Relaxed point defects in AgInS2 (I-42d)

Each is one defect in a periodic cell, named by the atoms that it adds and removes. Nearby atoms may have rearranged, and its site needn't be the most stable one. Unless it was free, the lattice is the bulk crystal's, which may come from another functional.

Cu in place of one Ag atom (Ag11CuIn12S24, charge +2), loosely relaxed in r2SCAN:
48
Lattice="2.9487 -8.8462 -5.6642 2.9487 8.8462 -5.6642 8.8462 -2.9487 5.6642" pbc="T T T"
Ag 5.845 -2.981 -8.485
In 8.927 -0.199 -8.431
Ag 5.291 3.418 -8.115
S 4.427 -4.543 -7.052
S 7.339 -1.479 -7.059
S 4.451 1.329 -7.135
In 5.992 -5.974 -5.816
In 11.758 -0.109 -5.768
Cu 14.299 -3.002 -5.664
Ag 3.014 -2.917 -5.714
Ag 3.082 2.893 -5.673
In 5.917 -0.013 -5.65
Ag 8.717 -3.03 -5.545
S 4.634 -8.044 -4.802
S 13.245 -4.419 -4.306
S 10.354 -1.499 -4.281
S 7.348 1.501 -4.299
S 4.51 4.507 -4.284
S 7.188 -4.567 -4.181
S 4.446 -1.444 -4.238
In 11.152 2.636 -3.333
In 11.787 -2.974 -2.897
In 5.856 -2.939 -2.858
In 5.959 3.018 -2.917
Ag 8.851 -5.951 -2.807
Ag 8.865 0.029 -2.849
Ag 3.031 0.087 -2.797
Ag 8.945 5.797 -2.551
S 10.34 -4.392 -1.472
S 7.383 -1.548 -1.484
S 4.616 1.544 -1.461
S 7.307 -7.456 -1.435
S 4.262 -4.22 -1.429
S 10.347 1.522 -1.36
S 10.455 -10.302 -1.342
S 7.326 4.364 -1.343
S 1.713 -0.702 -0.67
Ag 5.814 -5.82 -0.107
In 8.912 -2.923 -0.106
Ag 5.994 -0.02 0.012
In 8.808 2.942 0.014
In 3.08 -2.768 0.204
S 10.111 -7.291 1.272
S 7.3 -4.258 1.299
S 10.31 -1.503 1.374
S 7.477 1.452 1.464
S 4.645 -1.501 1.588
In 8.914 -0.046 2.8

Cu in place of one Ag atom (Ag23CuIn24S48), relaxed in r2SCAN:
96
Lattice="-8.8462 -8.8462 -5.6642 8.8462 -8.8462 -5.6642 5.8974 -5.8974 11.3283" pbc="T T T"
S 1.436 -16.351 -10.031
Ag 0.036 -14.782 -8.563
S 1.46 -19.109 -7.069
S -4.469 -13.162 -7.067
S 1.47 -13.214 -7.108
In -0.003 -17.681 -5.657
Ag 2.962 -14.72 -5.66
In 0.003 -11.807 -5.679
In 5.952 -11.754 -5.676
Ag -2.95 -8.847 -5.661
Cu 8.838 -8.846 -5.659
S 7.4 -10.185 -4.366
S -1.405 -13.272 -4.255
S 4.54 -13.234 -4.264
S 1.406 -10.33 -4.257
S 4.494 -7.367 -4.252
S 4.498 -19.198 -4.226
S 1.417 -16.21 -4.246
S -4.505 -10.314 -4.245
S -1.403 -7.369 -4.248
Ag 8.798 -11.733 -2.874
In -5.947 -8.851 -2.852
In 5.94 -8.827 -2.859
Ag 2.956 -17.698 -2.829
In 0.004 -14.739 -2.832
In 5.901 -14.738 -2.828
Ag -2.95 -11.793 -2.841
Ag 2.966 -11.794 -2.841
In 0.002 -8.851 -2.839
Ag -2.963 -5.903 -2.833
Ag 2.948 -5.891 -2.833
S -1.466 -16.158 -1.42
S 4.42 -16.141 -1.409
S 1.48 -13.329 -1.421
S 7.384 -13.32 -1.428
S -1.475 -10.253 -1.418
S 4.46 -10.245 -1.448
S -4.456 -7.45 -1.43
S 1.477 -7.445 -1.421
S 7.384 -7.415 -1.415
S -1.472 -4.362 -1.426
S 4.555 -22.154 -1.298
In 2.997 -20.684 -0.002
Ag 0.021 -17.699 -0.003
Ag 5.899 -17.688 0.002
In 2.938 -14.741 0.01
In 8.857 -14.728 0.003
Ag -0.001 -11.795 0.002
Ag 5.896 -11.795 0
Ag 11.79 -11.801 0.009
In -2.972 -8.86 -0.007
In 2.969 -8.85 -0.021
Ag 0.002 -5.901 0.001
Ag 5.879 -5.88 -0.016
In 2.894 -2.898 0.003
S 4.353 -19.163 1.422
S 1.528 -16.205 1.439
S 7.448 -16.209 1.413
S -1.536 -13.29 1.414
S 4.35 -13.266 1.422
S 10.266 -13.276 1.448
S 1.554 -10.313 1.405
S 7.44 -10.317 1.422
S -1.56 -7.376 1.405
S 4.348 -7.362 1.41
S 1.526 -4.408 1.425
In 2.938 -17.694 2.836
In 8.854 -17.693 2.827
Ag 5.901 -14.74 2.835
In 2.938 -11.795 2.839
In 8.85 -11.79 2.84
Ag -0.005 -8.846 2.823
Ag 5.885 -8.842 2.832
In 2.937 -5.891 2.827
Ag -0.053 -14.783 2.898
Ag 11.842 -14.711 2.887
In -2.944 -11.841 2.855
S 4.422 -16.288 4.246
S 10.328 -16.285 4.239
S 1.463 -13.211 4.248
S -1.479 -10.392 4.243
S 1.469 -7.303 4.248
S 4.42 -4.487 4.242
S 7.37 -13.19 4.26
S 4.416 -10.388 4.256
S 10.358 -10.419 4.261
Ag 8.85 -14.748 5.659
In -0.052 -11.838 5.662
In 5.902 -11.775 5.681
Ag 2.926 -8.859 5.677
In 5.893 -5.903 5.65
S 1.367 -10.36 7.071
S 7.302 -10.284 7.105
S 4.477 -7.364 7.075
In 5.89 -8.803 8.522
S 7.23 -7.333 10.03
